Relaxed structures: GaP/Hg0.1875Zn0.8125S on GaP(110)

Each layer is strained to the substrate's lattice, and an alloy is one quasirandom cell.

Bulk Hg0.1875Zn0.8125S, strained in its (110) plane (Hg0.1875Zn0.8125S), relaxed in r2SCAN+rVV10:
{"group": "Pmm2", "cell": {"a": 7.686, "b": 7.778, "c": 10.87}, "sites": [["Hg", "1b", 0, 0.5, 0.4968], ["Hg", "1b", 0, 0.5, 0.9969], ["Hg", "1d", 0.5, 0.5, 0.4951], ["S", "2e", 0.2497, 0, 0.1201], ["S", "2e", 0.2519, 0, 0.6234], ["S", "2f", 0.2507, 0.5, 0.6478], ["S", "2f", 0.265, 0.5, 0.1357], ["S", "2g", 0, 0.2312, 0.868], ["S", "2g", 0, 0.2333, 0.3654], ["S", "2h", 0.5, 0.2316, 0.3671], ["S", "2h", 0.5, 0.2481, 0.8797], ["Zn", "1a", 0, 0, 0.0003], ["Zn", "1a", 0, 0, 0.5006], ["Zn", "1c", 0.5, 0, 0.5006], ["Zn", "1c", 0.5, 0, 0.9998], ["Zn", "1d", 0.5, 0.5, 0.0002], ["Zn", "4i", 0.2513, 0.2428, 0.2458], ["Zn", "4i", 0.2543, 0.2413, 0.753]]}

A superlattice of the two layers (32 Ga, 6 Hg, 32 P, 32 S and 26 Zn atoms), relaxed in r2SCAN:
128
Lattice="7.6863 0 0 0 10.87 0 0 0 30.9293" pbc="T T T"
P 1.923 4.129 0.907
P 5.763 4.129 0.907
P 1.92 9.563 0.906
P 5.766 9.563 0.906
Ga 0 0.025 0.983
Ga 3.843 0.023 0.967
Ga 0 5.458 0.977
Ga 3.843 5.459 0.984
P 0 1.457 2.842
P 3.843 1.454 2.835
Ga 1.922 2.816 2.846
Ga 5.764 2.816 2.846
P 0 6.891 2.839
P 3.843 6.893 2.842
Ga 1.922 8.253 2.847
Ga 5.764 8.253 2.847
Ga 0 0.093 4.758
Ga 3.843 0.093 4.761
P 1.923 4.168 4.775
P 5.764 4.168 4.775
Ga 0 5.526 4.759
Ga 3.843 5.527 4.757
P 1.921 9.605 4.773
P 5.765 9.605 4.773
P 0 1.456 6.673
P 3.843 1.451 6.687
Ga 1.923 2.811 6.696
Ga 5.763 2.811 6.696
P 0 6.891 6.678
P 3.843 6.893 6.672
Ga 1.922 8.25 6.693
Ga 5.764 8.25 6.693
Ga 0 0.1 8.585
Ga 3.843 0.1 8.613
P 1.923 4.175 8.618
P 5.763 4.175 8.618
Ga 0 5.53 8.591
Ga 3.843 5.532 8.581
P 1.92 9.61 8.618
P 5.766 9.61 8.618
P 0 1.475 10.488
P 3.843 1.471 10.532
P 0 6.88 10.513
P 3.843 6.897 10.489
Ga 1.918 8.246 10.538
Ga 5.769 8.246 10.538
Ga 1.923 2.828 10.551
Ga 5.764 2.828 10.551
Ga 0 0.105 12.38
Ga 0 5.526 12.434
Ga 3.843 5.535 12.388
P 1.924 9.637 12.448
P 5.762 9.637 12.448
Ga 3.843 0.12 12.451
P 1.933 4.177 12.498
P 5.753 4.177 12.498
P 0 1.493 14.242
P 3.843 6.933 14.251
P 0 6.962 14.285
Ga 1.935 8.254 14.344
Ga 5.751 8.254 14.344
P 3.843 1.343 14.444
Ga 1.967 2.731 14.375
Ga 5.719 2.731 14.375
Hg 0 0.106 16.214
Hg 0 5.519 16.22
Hg 3.843 5.529 16.214
S 1.921 3.804 16.428
S 5.765 3.804 16.428
S 2.016 9.341 16.41
S 5.67 9.341 16.41
Zn 3.843 10.835 16.351
S 3.843 1.21 18.357
Zn 1.939 2.561 18.403
Zn 5.748 2.561 18.403
Zn 1.929 8.051 18.391
Zn 5.757 8.051 18.391
S 0 1.295 18.471
S 3.843 6.742 18.463
S 0 6.761 18.465
S 1.934 3.977 20.276
S 5.753 3.977 20.276
Zn 0 5.311 20.283
Zn 3.843 5.311 20.274
S 1.923 9.447 20.264
S 5.763 9.447 20.264
Zn 0 10.744 20.279
Zn 3.843 10.76 20.275
S 0 1.312 22.087
S 0 6.785 22.099
S 3.843 6.758 22.087
S 3.843 1.201 22.204
Zn 1.95 2.573 22.15
Zn 5.737 2.573 22.15
Zn 1.933 8.083 22.151
Zn 5.753 8.083 22.151
S 1.925 3.73 24.156
S 5.761 3.73 24.156
Hg 0 5.377 24.19
Hg 3.843 5.394 24.201
S 2.034 9.288 24.153
S 5.653 9.288 24.153
Hg 0 10.809 24.201
Zn 3.843 10.754 24.151
S 3.843 1.198 26.112
Zn 1.955 2.576 26.151
Zn 5.731 2.576 26.151
Zn 1.933 8.106 26.153
Zn 5.753 8.106 26.153
S 0 1.326 26.305
S 0 6.812 26.262
S 3.843 6.786 26.294
S 1.931 3.998 28.012
S 5.756 3.998 28.012
Zn 3.843 10.775 28.048
Zn 0 5.326 28.059
Zn 3.843 5.33 28.097
S 1.921 9.456 28.052
S 5.765 9.456 28.052
Zn 0 10.768 28.119
S 3.843 1.326 29.928
S 0 6.746 29.941
S 0 1.337 29.968
Zn 1.926 2.723 29.985
Zn 5.761 2.723 29.985
S 3.843 6.757 29.96
Zn 1.919 8.144 29.991
Zn 5.767 8.144 29.991
